Relaxed surfaces of CsTiAlO4 (Pna21)

Miller indices refer to the conventional cell with roughly a = 9.0 Å, b = 10.0 Å, c = 5.7 Å. A slab's termination, or an adsorbate's site, needn't be the most stable one. Unless it was free, the lattice is the bulk crystal's, which may come from another functional.

A (100) slab (8 Al, 8 Cs, 32 O and 8 Ti atoms), relaxed in r2SCAN:
56
Lattice="5.7121 0 0 0 9.9058 0 0 0 34.4741" pbc="T T F"
Cs 1.393 2.926 8.489
O 5.538 0.149 8.793
O 4.236 2.521 9.939
Al 4.348 0.769 10.006
O 2.661 0.239 10.102
Ti 0.973 9.379 10.055
O 0.052 4.928 10.29
O 2.81 5.135 10.287
O 1.106 7.603 10.293
Ti 4.234 4.143 10.796
Al 1.357 5.955 10.835
O 5.49 0.172 11.285
O 4.229 3.929 12.584
O 1.383 6.009 12.598
Cs 4.165 7.813 12.675
Cs 1.356 2.114 12.89
Al 4.216 4.061 14.334
Ti 1.362 5.785 14.369
O 2.703 0.154 14.808
O 5.602 9.575 14.843
O 2.623 4.569 14.885
O 5.428 5.208 14.9
O 4.611 2.474 14.962
O 1.757 7.37 15.138
Ti 4.289 0.762 15.463
Al 1.431 9.055 15.491
O 4.268 0.695 17.243
Cs 4.179 6.977 17.195
O 1.412 9.21 17.231
Cs 1.323 2.928 17.279
Al 4.287 0.851 18.983
Ti 1.433 9.144 19.011
O 4.613 2.535 19.336
O 1.755 7.432 19.512
O 2.746 0.331 19.631
O 2.572 4.698 19.574
O 5.479 5.337 19.589
O 5.559 9.752 19.666
Ti 4.218 4.121 20.105
Al 1.36 5.844 20.14
Cs 4.212 7.792 21.584
Cs 1.309 2.092 21.799
O 4.239 3.896 21.876
O 1.373 5.977 21.89
O 2.634 9.734 23.189
Al 4.213 3.951 23.639
Ti 1.378 5.762 23.678
O 3.962 2.302 24.182
O 5.666 4.77 24.187
O 2.908 4.977 24.184
Ti 3.829 0.527 24.419
O 5.517 9.666 24.372
O 1.38 7.385 24.535
Al 1.492 9.137 24.469
O 2.682 9.757 25.682
Cs 4.249 6.98 25.985

A (100) slab (8 Al, 8 Cs, 32 O and 8 Ti atoms), relaxed in r2SCAN with the first 34 atoms held:
56
Lattice="5.7121 0 0 0 9.9058 0 0 0 34.804" pbc="T T F"
O 2.667 4.723 12.725
O 5.569 5.263 12.733
O 4.634 2.472 12.834
O 1.778 7.425 12.9
O 2.713 0.31 13
O 5.523 9.676 13.009
Ti 4.269 4.157 13.373
Al 1.412 5.779 13.363
O 1.397 5.712 15.111
Cs 4.146 7.872 15.109
Cs 1.29 2.034 15.16
O 4.253 4.193 15.158
Al 4.268 4.127 16.905
Ti 1.413 5.748 16.895
O 2.667 0.23 17.26
O 5.569 9.596 17.268
O 4.634 2.48 17.369
O 1.778 7.433 17.435
O 2.713 4.643 17.536
O 5.523 5.183 17.544
Ti 4.269 0.795 17.909
Al 1.412 9.08 17.899
Cs 4.146 6.987 19.644
O 1.397 9.146 19.646
O 4.253 0.76 19.693
Cs 1.29 2.919 19.695
Al 4.268 0.826 21.441
Ti 1.413 9.11 21.431
O 2.667 4.723 21.795
O 5.569 5.263 21.804
O 4.634 2.472 21.904
O 1.778 7.425 21.97
O 2.713 0.31 22.071
O 5.523 9.676 22.079
O 4.867 0.216 8.272
O 3.932 3.015 8.989
Ti 3.612 1.351 9.072
O 1.775 1.145 9.295
Al 0.328 0.213 9.573
Cs 0.943 3.814 10.02
Cs 4.02 7.119 10.617
O 1.005 8.821 10.583
O 4.63 0.789 10.663
Al 4.282 0.852 12.387
Ti 1.371 9.089 12.355
Ti 4.227 4.136 22.449
Al 1.426 5.805 22.417
O 1.774 5.742 24.141
Cs 1.164 2.166 24.187
O 3.861 3.868 24.221
Cs 3.799 8.766 24.784
Al 3.184 5.166 25.231
O 4.631 6.098 25.509
Ti 0.756 6.304 25.732
O 1.076 7.968 25.815
O 2.011 5.169 26.532
